Relaxed surfaces of BNi8Pt8 (I4/mmm)

Miller indices refer to the conventional cell with roughly a = 7.7 Å, c = 7.4 Å. A slab's termination, or an adsorbate's site, needn't be the most stable one. Unless it was free, the lattice is the bulk crystal's, which may come from another functional.

A (111) slab (4 B, 32 Ni and 32 Pt atoms, net moment 35.7 μB), relaxed in r2SCAN with the first 34 atoms held:
68
Lattice="10.5889 0 0 4.9383 9.3669 0 0 0 21.9909" pbc="T T F"
Pt 1.746 1.053 9.291
Pt 6.885 0.96 9.428
Ni 9.508 0.972 9.409
Ni 8.12 3.226 9.376
Pt 5.473 3.301 9.428
Pt 10.767 3.301 9.428
Pt 4.06 5.643 9.428
Ni 12.026 5.63 9.447
Ni 6.64 5.678 9.376
Ni 5.294 7.957 9.409
Pt 7.942 7.985 9.428
Ni 10.589 8.012 9.447
Pt 13.236 7.985 9.428
Ni 4.305 0.924 9.48
Ni 2.825 3.377 9.48
Pt 9.199 5.55 9.565
B 0.356 0.215 10.519
Pt 7.04 4.247 11.472
Pt 3.003 1.812 11.609
Ni 5.651 1.784 11.59
Pt 8.298 1.812 11.609
Ni 10.945 1.839 11.628
Ni 4.214 4.166 11.59
Pt 12.18 4.154 11.609
Ni 13.414 6.42 11.557
Pt 5.473 6.495 11.609
Pt 10.767 6.495 11.609
Ni 6.731 8.824 11.628
Pt 9.354 8.837 11.609
Ni 11.935 8.872 11.557
Ni 9.599 4.118 11.661
Ni 8.12 6.571 11.661
Pt 14.494 8.744 11.746
B 5.651 3.409 12.7
Pt 11.946 7.207 7.115
Ni 2.834 0.109 7.213
Ni 1.418 2.456 7.213
Pt 0.141 0.085 7.275
Pt 5.441 0.122 7.288
Ni 8.124 0.176 7.285
Pt 4.022 2.427 7.327
Ni 6.72 2.439 7.269
Pt 9.334 2.442 7.271
Ni 10.636 4.699 7.255
Pt 2.646 4.756 7.288
Ni 5.292 4.807 7.269
Pt 7.883 4.756 7.296
Ni 3.945 7.104 7.285
Pt 6.513 7.118 7.271
Ni 9.117 7.217 7.255
B 10.556 6.368 8.267
Ni 3.045 0.397 13.746
Ni 1.771 2.508 13.746
B 10.302 6.215 13.724
Pt 0.473 0.285 13.79
Ni 8.407 0.276 13.818
Pt 5.858 0.382 13.752
Pt 9.706 2.591 13.777
Ni 7.133 2.651 13.771
Pt 3.07 5.004 13.752
Ni 5.672 5.073 13.771
Pt 8.521 5.14 13.786
Ni 4.165 7.308 13.818
Pt 12.104 7.302 13.794
Pt 6.819 7.377 13.777
Ni 11.172 4.593 13.9
Ni 9.273 7.741 13.9
Pt 4.328 2.611 13.954

A (111) slab (4 B, 32 Ni and 32 Pt atoms, net moment 35.2 μB), relaxed in r2SCAN with the first 34 atoms held:
68
Lattice="10.5889 0 0 4.9383 9.3669 0 0 0 21.9909" pbc="T T F"
Pt 11.946 7.207 5.865
Pt 0.141 0.085 6.025
Ni 2.834 0.109 5.963
Pt 5.441 0.122 6.038
Ni 8.124 0.176 6.035
Ni 6.72 2.439 6.019
Pt 9.334 2.442 6.021
Ni 1.418 2.456 5.963
Ni 10.636 4.699 6.005
Pt 2.646 4.756 6.038
Ni 5.292 4.807 6.019
Pt 7.883 4.756 6.046
Ni 3.945 7.104 6.035
Pt 6.513 7.118 6.021
Ni 9.117 7.217 6.005
Pt 4.022 2.427 6.077
B 10.556 6.368 7.017
Pt 1.746 1.053 8.041
Ni 8.12 3.226 8.126
Ni 6.64 5.678 8.126
Ni 4.305 0.924 8.23
Pt 6.885 0.96 8.178
Ni 9.508 0.972 8.159
Pt 5.473 3.301 8.178
Pt 10.767 3.301 8.178
Ni 2.825 3.377 8.23
Pt 4.06 5.643 8.178
Ni 12.026 5.63 8.197
Ni 5.294 7.957 8.159
Pt 7.942 7.985 8.178
Ni 10.589 8.012 8.197
Pt 13.236 7.985 8.178
Pt 9.199 5.55 8.315
B 0.356 0.215 9.269
Pt 7.023 4.237 10.232
Pt 3.012 1.817 10.3
Ni 5.636 1.804 10.343
Pt 8.252 1.773 10.316
Ni 4.224 4.145 10.343
Pt 5.417 6.473 10.316
Pt 10.748 6.484 10.307
Ni 10.911 1.81 10.372
Ni 9.588 4.065 10.418
Pt 12.159 4.116 10.352
Ni 13.364 6.411 10.359
Ni 8.067 6.586 10.418
Ni 6.69 8.808 10.372
Pt 9.312 8.836 10.352
Ni 11.903 8.832 10.359
Pt 14.444 8.713 10.456
B 5.679 3.426 11.536
B 10.19 6.147 12.336
Ni 8.358 0.211 12.544
Pt 0.418 0.252 12.519
Pt 5.8 0.34 12.513
Ni 2.994 0.367 12.461
Ni 1.721 2.477 12.461
Pt 9.661 2.547 12.519
Ni 7.118 2.557 12.522
Pt 3.006 4.972 12.513
Ni 5.581 5.104 12.522
Pt 8.435 5.089 12.524
Ni 4.085 7.295 12.544
Pt 6.759 7.358 12.519
Pt 11.991 7.233 12.575
Pt 4.28 2.582 12.678
Ni 11.117 4.566 12.665
Ni 9.224 7.704 12.665

A (111) slab (4 B, 32 Ni and 32 Pt atoms, net moment 35.3 μB), relaxed in r2SCAN with the first 34 atoms held:
68
Lattice="10.5889 0 0 4.9383 9.3669 0 0 0 21.9909" pbc="T T F"
Pt 4.328 2.611 6.787
Ni 11.172 4.593 6.841
Ni 9.273 7.741 6.841
Ni 8.407 0.276 6.923
Ni 4.165 7.308 6.923
Pt 12.104 7.302 6.946
Pt 0.473 0.285 6.951
Ni 3.045 0.397 6.995
Pt 5.858 0.382 6.989
Ni 1.771 2.508 6.995
Pt 9.706 2.591 6.964
Ni 7.133 2.651 6.97
Pt 3.07 5.004 6.989
Ni 5.672 5.073 6.97
Pt 8.521 5.14 6.955
B 10.302 6.215 7.017
Pt 6.819 7.377 6.964
B 5.651 3.409 8.041
Pt 14.494 8.744 8.995
Pt 3.003 1.812 9.132
Pt 8.298 1.812 9.132
Ni 10.945 1.839 9.113
Ni 9.599 4.118 9.08
Pt 12.18 4.154 9.132
Pt 5.473 6.495 9.132
Pt 10.767 6.495 9.132
Ni 8.12 6.571 9.08
Ni 6.731 8.824 9.113
Pt 9.354 8.837 9.132
Ni 5.651 1.784 9.151
Ni 4.214 4.166 9.151
Ni 13.414 6.42 9.183
Ni 11.935 8.872 9.183
Pt 7.04 4.247 9.269
B 0.374 0.226 10.217
Pt 9.283 5.6 11.173
Ni 4.34 0.959 11.287
Pt 6.932 0.987 11.318
Ni 9.546 1.003 11.312
Pt 5.482 3.307 11.283
Pt 10.824 3.327 11.271
Ni 2.873 3.391 11.287
Ni 12.054 5.638 11.317
Pt 4.106 5.672 11.318
Ni 5.34 7.977 11.312
Pt 7.991 8.023 11.271
Ni 10.609 8.033 11.317
Pt 13.25 7.993 11.276
Pt 1.79 1.08 11.424
Ni 8.161 3.263 11.363
Ni 6.692 5.697 11.363
B 10.624 6.409 12.509
Pt 0.202 0.122 13.444
Ni 8.187 0.212 13.44
Pt 4.1 2.473 13.441
Pt 7.953 4.798 13.431
Ni 4.006 7.144 13.44
Ni 2.89 0.161 13.506
Pt 5.513 0.165 13.471
Ni 1.49 2.481 13.506
Ni 6.784 2.485 13.459
Pt 9.403 2.479 13.45
Ni 10.713 4.71 13.467
Pt 2.717 4.8 13.471
Ni 5.362 4.842 13.459
Pt 6.578 7.162 13.45
Ni 9.163 7.28 13.467
Pt 12.02 7.251 13.645

A (111) slab with H2O added as an adsorbate (4 B, 2 H, 32 Ni, 1 O and 32 Pt atoms, net moment 35.9 μB), relaxed in r2SCAN with the first 34 atoms held:
71
Lattice="10.5889 0 0 4.9383 9.3669 0 0 0 21.9909" pbc="T T F"
Pt 11.946 7.207 5.865
Pt 0.141 0.085 6.025
Ni 2.834 0.109 5.963
Pt 5.441 0.122 6.038
Ni 8.124 0.176 6.035
Ni 6.72 2.439 6.019
Pt 9.334 2.442 6.021
Ni 1.418 2.456 5.963
Ni 10.636 4.699 6.005
Pt 2.646 4.756 6.038
Ni 5.292 4.807 6.019
Pt 7.883 4.756 6.046
Ni 3.945 7.104 6.035
Pt 6.513 7.118 6.021
Ni 9.117 7.217 6.005
Pt 4.022 2.427 6.077
B 10.556 6.368 7.017
Pt 1.746 1.053 8.041
Ni 8.12 3.226 8.126
Ni 6.64 5.678 8.126
Ni 4.305 0.924 8.23
Pt 6.885 0.96 8.178
Ni 9.508 0.972 8.159
Pt 5.473 3.301 8.178
Pt 10.767 3.301 8.178
Ni 2.825 3.377 8.23
Pt 4.06 5.643 8.178
Ni 12.026 5.63 8.197
Ni 5.294 7.957 8.159
Pt 7.942 7.985 8.178
Ni 10.589 8.012 8.197
Pt 13.236 7.985 8.178
Pt 9.199 5.55 8.315
B 0.356 0.215 9.269
Pt 7.004 4.228 10.216
Pt 3.003 1.808 10.308
Pt 8.262 1.792 10.32
Pt 12.163 4.106 10.34
Ni 13.376 6.415 10.334
Pt 5.433 6.469 10.318
Pt 10.737 6.487 10.334
Ni 11.914 8.843 10.339
Ni 5.635 1.823 10.364
Ni 10.911 1.821 10.375
Ni 9.572 4.031 10.403
Ni 4.243 4.13 10.369
Ni 8.042 6.592 10.441
Ni 6.697 8.803 10.373
Pt 9.301 8.838 10.369
Pt 14.472 8.732 10.456
B 5.743 3.461 11.638
B 9.363 5.631 11.613
Ni 3.106 0.234 12.479
Pt 0.514 0.319 12.516
Pt 5.809 0.255 12.49
Ni 1.66 2.647 12.481
Pt 9.654 2.583 12.547
Ni 10.918 4.855 12.528
Pt 2.916 5.005 12.497
Pt 6.753 7.337 12.539
Pt 12.174 7.334 12.467
Ni 8.431 0.244 12.56
Ni 7.093 2.413 12.572
Pt 4.264 2.568 12.647
Ni 5.432 5.14 12.574
Ni 4.14 7.341 12.561
Ni 9.398 7.377 12.68
Pt 8 4.824 12.784
O 9.488 7.266 14.733
H 9.07 6.418 14.949
H 10.426 7.17 14.952

A (111) slab with H2O added as an adsorbate (4 B, 2 H, 32 Ni, 1 O and 32 Pt atoms, net moment 36.5 μB), relaxed in r2SCAN with the first 34 atoms held:
71
Lattice="10.5889 0 0 4.9383 9.3669 0 0 0 21.9909" pbc="T T F"
Pt 4.328 2.611 6.787
Ni 11.172 4.593 6.841
Ni 9.273 7.741 6.841
Ni 8.407 0.276 6.923
Ni 4.165 7.308 6.923
Pt 12.104 7.302 6.946
Pt 0.473 0.285 6.951
Ni 3.045 0.397 6.995
Pt 5.858 0.382 6.989
Ni 1.771 2.508 6.995
Pt 9.706 2.591 6.964
Ni 7.133 2.651 6.97
Pt 3.07 5.004 6.989
Ni 5.672 5.073 6.97
Pt 8.521 5.14 6.955
B 10.302 6.215 7.017
Pt 6.819 7.377 6.964
B 5.651 3.409 8.041
Pt 14.494 8.744 8.995
Pt 3.003 1.812 9.132
Pt 8.298 1.812 9.132
Ni 10.945 1.839 9.113
Ni 9.599 4.118 9.08
Pt 12.18 4.154 9.132
Pt 5.473 6.495 9.132
Pt 10.767 6.495 9.132
Ni 8.12 6.571 9.08
Ni 6.731 8.824 9.113
Pt 9.354 8.837 9.132
Ni 5.651 1.784 9.151
Ni 4.214 4.166 9.151
Ni 13.414 6.42 9.183
Ni 11.935 8.872 9.183
Pt 7.04 4.247 9.269
B 0.387 0.232 10.221
Pt 9.276 5.596 11.173
Ni 4.33 0.954 11.279
Pt 6.924 0.98 11.315
Ni 9.543 1.002 11.303
Pt 5.475 3.302 11.278
Pt 10.831 3.328 11.301
Ni 2.865 3.391 11.29
Ni 12.047 5.639 11.313
Pt 4.101 5.67 11.312
Ni 5.337 7.972 11.302
Pt 7.981 8.02 11.264
Ni 10.603 8.027 11.314
Pt 13.246 7.991 11.274
Pt 1.782 1.09 11.449
Ni 8.155 3.259 11.355
Ni 6.685 5.693 11.36
B 10.616 6.405 12.508
Pt 0.164 0.094 13.434
Ni 8.163 0.209 13.438
Pt 4.085 2.456 13.424
Pt 9.365 2.464 13.438
Pt 7.937 4.788 13.425
Ni 3.997 7.123 13.44
Pt 6.566 7.154 13.446
Ni 2.899 0.118 13.488
Pt 5.501 0.151 13.47
Ni 6.761 2.478 13.458
Ni 10.683 4.714 13.475
Pt 2.713 4.804 13.459
Ni 5.35 4.834 13.453
Ni 9.15 7.265 13.467
Ni 1.455 2.476 13.627
Pt 12.011 7.245 13.644
O 1.455 2.448 15.705
H 1.035 1.601 15.917
H 2.388 2.349 15.941

A (111) slab (4 B, 32 Ni and 32 Pt atoms, net moment 35.8 μB), relaxed in r2SCAN with the first 34 atoms held:
68
Lattice="10.5889 0 0 4.9383 9.3669 0 0 0 21.9909" pbc="T T F"
Pt 11.946 7.207 5.865
Pt 0.141 0.085 6.025
Ni 2.834 0.109 5.963
Pt 5.441 0.122 6.038
Ni 8.124 0.176 6.035
Ni 6.72 2.439 6.019
Pt 9.334 2.442 6.021
Ni 1.418 2.456 5.963
Ni 10.636 4.699 6.005
Pt 2.646 4.756 6.038
Ni 5.292 4.807 6.019
Pt 7.883 4.756 6.046
Ni 3.945 7.104 6.035
Pt 6.513 7.118 6.021
Ni 9.117 7.217 6.005
Pt 4.022 2.427 6.077
B 10.556 6.368 7.017
Pt 1.746 1.053 8.041
Ni 8.12 3.226 8.126
Ni 6.64 5.678 8.126
Ni 4.305 0.924 8.23
Pt 6.885 0.96 8.178
Ni 9.508 0.972 8.159
Pt 5.473 3.301 8.178
Pt 10.767 3.301 8.178
Ni 2.825 3.377 8.23
Pt 4.06 5.643 8.178
Ni 12.026 5.63 8.197
Ni 5.294 7.957 8.159
Pt 7.942 7.985 8.178
Ni 10.589 8.012 8.197
Pt 13.236 7.985 8.178
Pt 9.199 5.55 8.315
B 0.356 0.215 9.269
Pt 7.002 4.224 10.224
Pt 3.001 1.81 10.31
Pt 8.257 1.788 10.323
Pt 12.16 4.103 10.346
Ni 13.376 6.417 10.347
Pt 5.432 6.471 10.323
Pt 10.744 6.481 10.314
Pt 9.301 8.843 10.348
Ni 11.915 8.84 10.347
Ni 5.632 1.823 10.369
Ni 10.91 1.819 10.378
Ni 9.57 4.031 10.409
Ni 4.239 4.132 10.369
Ni 8.028 6.585 10.409
Ni 6.696 8.803 10.378
Pt 14.474 8.732 10.458
B 5.731 3.456 11.635
B 9.354 5.644 11.605
Ni 3.115 0.223 12.485
Pt 5.788 0.244 12.501
Pt 0.514 0.31 12.518
Pt 9.648 2.577 12.545
Ni 1.651 2.651 12.485
Ni 10.91 4.863 12.54
Pt 2.916 5.006 12.499
Pt 6.778 7.332 12.545
Pt 12.141 7.324 12.474
Ni 9.39 7.384 12.541
Ni 8.421 0.233 12.562
Ni 7.083 2.407 12.573
Ni 5.432 5.143 12.573
Ni 4.134 7.341 12.561
Pt 4.257 2.568 12.652
Pt 8.001 4.827 12.782

A (111) slab with NH3 added as an adsorbate (4 B, 3 H, 1 N, 32 Ni and 32 Pt atoms, net moment 36.5 μB), relaxed in r2SCAN with the first 34 atoms held:
72
Lattice="10.5889 0 0 4.9383 9.3669 0 0 0 21.9909" pbc="T T F"
Pt 11.946 7.207 5.865
Pt 0.141 0.085 6.025
Ni 2.834 0.109 5.963
Pt 5.441 0.122 6.038
Ni 8.124 0.176 6.035
Ni 6.72 2.439 6.019
Pt 9.334 2.442 6.021
Ni 1.418 2.456 5.963
Ni 10.636 4.699 6.005
Pt 2.646 4.756 6.038
Ni 5.292 4.807 6.019
Pt 7.883 4.756 6.046
Ni 3.945 7.104 6.035
Pt 6.513 7.118 6.021
Ni 9.117 7.217 6.005
Pt 4.022 2.427 6.077
B 10.556 6.368 7.017
Pt 1.746 1.053 8.041
Ni 8.12 3.226 8.126
Ni 6.64 5.678 8.126
Ni 4.305 0.924 8.23
Pt 6.885 0.96 8.178
Ni 9.508 0.972 8.159
Pt 5.473 3.301 8.178
Pt 10.767 3.301 8.178
Ni 2.825 3.377 8.23
Pt 4.06 5.643 8.178
Ni 12.026 5.63 8.197
Ni 5.294 7.957 8.159
Pt 7.942 7.985 8.178
Ni 10.589 8.012 8.197
Pt 13.236 7.985 8.178
Pt 9.199 5.55 8.315
B 0.356 0.215 9.269
Pt 3.014 1.818 10.304
Pt 8.257 1.774 10.322
Pt 12.184 4.13 10.314
Pt 7.023 4.237 10.251
Pt 5.42 6.477 10.322
Pt 10.748 6.484 10.314
Pt 9.335 8.851 10.314
Ni 5.645 1.807 10.352
Ni 10.919 1.819 10.364
Ni 9.587 4.086 10.414
Ni 4.232 4.151 10.352
Ni 13.35 6.426 10.362
Ni 8.086 6.575 10.414
Ni 6.701 8.81 10.364
Ni 11.911 8.813 10.361
Pt 14.448 8.716 10.461
B 5.685 3.429 11.563
Ni 8.364 0.193 12.544
Pt 0.456 0.275 12.505
Ni 3.063 0.302 12.465
Pt 5.795 0.311 12.509
Ni 7.121 2.543 12.527
Ni 1.696 2.568 12.465
Pt 9.672 2.581 12.506
Ni 11.013 4.709 12.492
Pt 2.978 4.981 12.51
Ni 5.571 5.114 12.527
Ni 4.071 7.308 12.544
Pt 6.794 7.352 12.506
Ni 9.302 7.545 12.493
Pt 8.496 5.125 12.555
Pt 11.925 7.194 12.629
Pt 4.273 2.578 12.676
B 10.221 6.165 13.514
N 10.235 6.17 15.115
H 9.468 5.602 15.473
H 11.118 5.792 15.455
H 10.132 7.124 15.46

A (111) slab with NH3 added as an adsorbate (4 B, 3 H, 1 N, 32 Ni and 32 Pt atoms, net moment 36.7 μB), relaxed in r2SCAN with the first 34 atoms held:
72
Lattice="10.5889 0 0 4.9383 9.3669 0 0 0 21.9909" pbc="T T F"
Pt 11.946 7.207 5.865
Pt 0.141 0.085 6.025
Ni 2.834 0.109 5.963
Pt 5.441 0.122 6.038
Ni 8.124 0.176 6.035
Ni 6.72 2.439 6.019
Pt 9.334 2.442 6.021
Ni 1.418 2.456 5.963
Ni 10.636 4.699 6.005
Pt 2.646 4.756 6.038
Ni 5.292 4.807 6.019
Pt 7.883 4.756 6.046
Ni 3.945 7.104 6.035
Pt 6.513 7.118 6.021
Ni 9.117 7.217 6.005
Pt 4.022 2.427 6.077
B 10.556 6.368 7.017
Pt 1.746 1.053 8.041
Ni 8.12 3.226 8.126
Ni 6.64 5.678 8.126
Ni 4.305 0.924 8.23
Pt 6.885 0.96 8.178
Ni 9.508 0.972 8.159
Pt 5.473 3.301 8.178
Pt 10.767 3.301 8.178
Ni 2.825 3.377 8.23
Pt 4.06 5.643 8.178
Ni 12.026 5.63 8.197
Ni 5.294 7.957 8.159
Pt 7.942 7.985 8.178
Ni 10.589 8.012 8.197
Pt 13.236 7.985 8.178
Pt 9.199 5.55 8.315
B 0.356 0.215 9.269
Pt 6.987 4.214 10.198
Pt 3.029 1.831 10.304
Pt 8.255 1.788 10.33
Ni 13.365 6.43 10.322
Pt 5.435 6.472 10.335
Pt 9.301 8.838 10.339
Ni 11.92 8.82 10.321
Ni 5.654 1.832 10.378
Ni 10.924 1.824 10.363
Ni 9.57 4.037 10.449
Pt 12.148 4.104 10.365
Ni 4.253 4.152 10.372
Pt 10.722 6.45 10.353
Ni 8.025 6.576 10.413
Ni 6.709 8.811 10.368
Pt 14.483 8.736 10.453
B 9.305 5.628 11.651
B 6.13 3.702 12.01
Pt 5.787 0.224 12.487
Pt 0.575 0.338 12.518
Ni 3.154 0.296 12.467
Pt 9.683 2.539 12.541
Ni 1.727 2.646 12.456
Pt 4.44 2.689 12.533
Pt 2.906 5.037 12.483
Pt 6.797 7.379 12.549
Ni 9.367 7.392 12.513
Pt 12.165 7.354 12.456
Ni 8.484 0.195 12.576
Ni 4.131 7.42 12.576
Ni 7.18 2.257 12.673
Ni 10.873 4.881 12.714
Ni 5.35 5.312 12.674
Pt 7.881 4.76 12.779
N 10.876 4.956 14.722
H 10.967 5.918 15.035
H 11.65 4.424 15.106
H 10.009 4.577 15.092

A (111) slab with NH3 added as an adsorbate (4 B, 3 H, 1 N, 32 Ni and 32 Pt atoms, net moment 36.2 μB), relaxed in r2SCAN with the first 34 atoms held:
72
Lattice="10.5889 0 0 4.9383 9.3669 0 0 0 21.9909" pbc="T T F"
Pt 4.328 2.611 6.787
Ni 11.172 4.593 6.841
Ni 9.273 7.741 6.841
Ni 8.407 0.276 6.923
Ni 4.165 7.308 6.923
Pt 12.104 7.302 6.946
Pt 0.473 0.285 6.951
Ni 3.045 0.397 6.995
Pt 5.858 0.382 6.989
Ni 1.771 2.508 6.995
Pt 9.706 2.591 6.964
Ni 7.133 2.651 6.97
Pt 3.07 5.004 6.989
Ni 5.672 5.073 6.97
Pt 8.521 5.14 6.955
B 10.302 6.215 7.017
Pt 6.819 7.377 6.964
B 5.651 3.409 8.041
Pt 14.494 8.744 8.995
Pt 3.003 1.812 9.132
Pt 8.298 1.812 9.132
Ni 10.945 1.839 9.113
Ni 9.599 4.118 9.08
Pt 12.18 4.154 9.132
Pt 5.473 6.495 9.132
Pt 10.767 6.495 9.132
Ni 8.12 6.571 9.08
Ni 6.731 8.824 9.113
Pt 9.354 8.837 9.132
Ni 5.651 1.784 9.151
Ni 4.214 4.166 9.151
Ni 13.414 6.42 9.183
Ni 11.935 8.872 9.183
Pt 7.04 4.247 9.269
B 0.391 0.238 10.222
Pt 9.274 5.595 11.171
Ni 4.335 0.952 11.286
Pt 6.927 0.982 11.312
Ni 9.54 0.999 11.303
Pt 5.474 3.303 11.278
Pt 10.816 3.317 11.264
Ni 2.862 3.385 11.278
Ni 12.045 5.633 11.312
Pt 4.094 5.669 11.315
Ni 5.331 7.976 11.301
Pt 7.989 8.031 11.298
Ni 10.604 8.025 11.31
Pt 13.242 7.989 11.274
Ni 8.152 3.259 11.36
Ni 6.686 5.695 11.354
Pt 1.8 1.067 11.461
B 10.623 6.401 12.503
Pt 0.151 0.098 13.431
Ni 8.158 0.213 13.44
Pt 4.077 2.471 13.415
Pt 9.384 2.471 13.446
Pt 7.934 4.788 13.426
Ni 3.986 7.121 13.436
Pt 6.541 7.133 13.436
Pt 5.507 0.156 13.454
Ni 1.449 2.51 13.493
Ni 6.767 2.477 13.452
Ni 10.688 4.706 13.468
Pt 2.692 4.797 13.47
Ni 5.341 4.825 13.458
Ni 9.155 7.243 13.451
Ni 2.853 0.143 13.674
Pt 12.005 7.245 13.652
N 2.897 0.099 15.683
H 8.515 8.798 16.034
H 6.918 9.203 16.031
H 3.134 1.015 16.05

A (111) slab with NH3 added as an adsorbate (4 B, 3 H, 1 N, 32 Ni and 32 Pt atoms, net moment 35.2 μB), relaxed in r2SCAN with the first 34 atoms held:
72
Lattice="10.5889 0 0 4.9383 9.3669 0 0 0 21.9909" pbc="T T F"
Pt 11.946 7.207 5.865
Pt 0.141 0.085 6.025
Ni 2.834 0.109 5.963
Pt 5.441 0.122 6.038
Ni 8.124 0.176 6.035
Ni 6.72 2.439 6.019
Pt 9.334 2.442 6.021
Ni 1.418 2.456 5.963
Ni 10.636 4.699 6.005
Pt 2.646 4.756 6.038
Ni 5.292 4.807 6.019
Pt 7.883 4.756 6.046
Ni 3.945 7.104 6.035
Pt 6.513 7.118 6.021
Ni 9.117 7.217 6.005
Pt 4.022 2.427 6.077
B 10.556 6.368 7.017
Pt 1.746 1.053 8.041
Ni 8.12 3.226 8.126
Ni 6.64 5.678 8.126
Ni 4.305 0.924 8.23
Pt 6.885 0.96 8.178
Ni 9.508 0.972 8.159
Pt 5.473 3.301 8.178
Pt 10.767 3.301 8.178
Ni 2.825 3.377 8.23
Pt 4.06 5.643 8.178
Ni 12.026 5.63 8.197
Ni 5.294 7.957 8.159
Pt 7.942 7.985 8.178
Ni 10.589 8.012 8.197
Pt 13.236 7.985 8.178
Pt 9.199 5.55 8.315
B 0.356 0.215 9.269
Pt 7.006 4.225 10.228
Pt 3.003 1.811 10.309
Pt 8.266 1.788 10.318
Pt 12.16 4.105 10.342
Pt 5.424 6.47 10.349
Pt 10.755 6.488 10.304
Pt 9.308 8.845 10.343
Ni 11.929 8.845 10.335
Ni 5.636 1.81 10.357
Ni 10.908 1.823 10.372
Ni 9.57 4.036 10.407
Ni 4.235 4.133 10.356
Ni 13.387 6.421 10.35
Ni 8.028 6.586 10.397
Ni 6.702 8.799 10.37
Pt 14.49 8.719 10.488
B 5.698 3.422 11.589
B 9.357 5.653 11.587
Ni 3.139 0.221 12.48
Pt 0.553 0.335 12.506
Pt 5.803 0.264 12.497
Ni 8.412 0.275 12.54
Pt 9.657 2.59 12.545
Ni 1.655 2.671 12.485
Ni 10.917 4.885 12.534
Pt 2.931 4.999 12.486
Ni 5.477 5.101 12.543
Pt 6.826 7.336 12.533
Pt 12.15 7.336 12.453
Ni 9.426 7.382 12.542
Ni 7.08 2.449 12.569
Pt 4.255 2.564 12.669
Ni 4.163 7.359 12.729
Pt 8.048 4.847 12.814
N 4.175 7.294 14.737
H 4.858 6.627 15.084
H 13.852 7.037 15.1
H 4.42 8.212 15.095
